Hexagonal BaHTeCl from first principles

This crystal was modelled from BaHSI (P63mc; itself a constructed crystal) by replacing I by Cl, then replacing S by Te.

How was it computed?
r2SCAN: meta-GGA DFT (our DFT code), gave the structure
HSE06: hybrid DFT (VASP), at the r2SCAN geometry

Computing times, on virtual CPUs of a shared Intel Xeon server
Method | k-points | One run
r2SCAN (our DFT code) | 6×6×3 | 40 s on 1 CPU
r2SCAN+D4 (our DFT code) | 6×6×3 | 34 s on 1 CPU
MS-PBEl (VASP) | 6×6×3 | not given
HSE06 (VASP) | 3×3×2 | not given
CAM-B3LYP+SOC (our DFT code) | 3×3×2 | 3.5 min on 2 CPUs
One run is the wall time to compute the 8-atom cell from scratch, at fixed geometry with those k-points, plus any analysis of its bands, orbitals and charges, which differs between methods.

A machine-learned potential finds that this structure, once disturbed, distorts and gains at least 51 meV per atom. Spin-orbit coupling is left out of the properties listed below, though the crystal holds Te.

Where are the atoms?
The crystal is hexagonal (P63mc). Its primitive cell in POSCAR format:
BaHTeCl
1.0
5.5587 0 0
-2.7793 4.814 0
0 0 8.4214
H Te Cl Ba
2 2 2 2
Direct
0 0 0.2773
0 0 0.7773
0 0 0.0798
0 0 0.5798
0.3333 0.6667 0.3037
0.6667 0.3333 0.8037
0.3333 0.6667 0.8967
0.6667 0.3333 0.3967

What is known of its stability?
At 0 K, r2SCAN finds a vibration that is very soft or unstable.

What does the calculation predict?
Method | Band gap (eV) | Formation energy (eV/atom) | Volume per atom (Å³) | Harmonic-mean electron mass (m_e)
r2SCAN | 2.20 | −1.452 | 28.17 | 0.456
HSE06 | 2.82 | n/a | n/a | n/a

In r2SCAN the gap is indirect; the valence edge is mainly Te p and Cl p; the conduction edge is mainly Te p and H s. In our DFT code, PBEsol gives a band gap of 1.56 eV (while in Quantum ESPRESSO it gives 1.42 eV). CAM-B3LYP typically makes a semiconductor's gap 2.5 eV too wide. The hybrid CAM-B3LYP+SOC in our DFT code disagrees on the band gap, giving 5.49 eV. MS-PBEl in the program VASP disagrees on the volume per atom, giving 30.79 Å³. LDA in our DFT code has no result, as it relaxes the parent to another structure. The cohesive energies that follow leave out zero-point motion and spin-orbit coupling. Auxiliary-field quantum Monte Carlo (AFQMC, in our DFT code with VASP) gives a cohesive energy of 3.44 ± 0.08 eV/atom at the r2SCAN geometry, while PBEsol gives 3.47, r2SCAN gives 3.44, Hartree-Fock gives 2.39 and the RPA on Hartree-Fock's orbitals gives 3.23.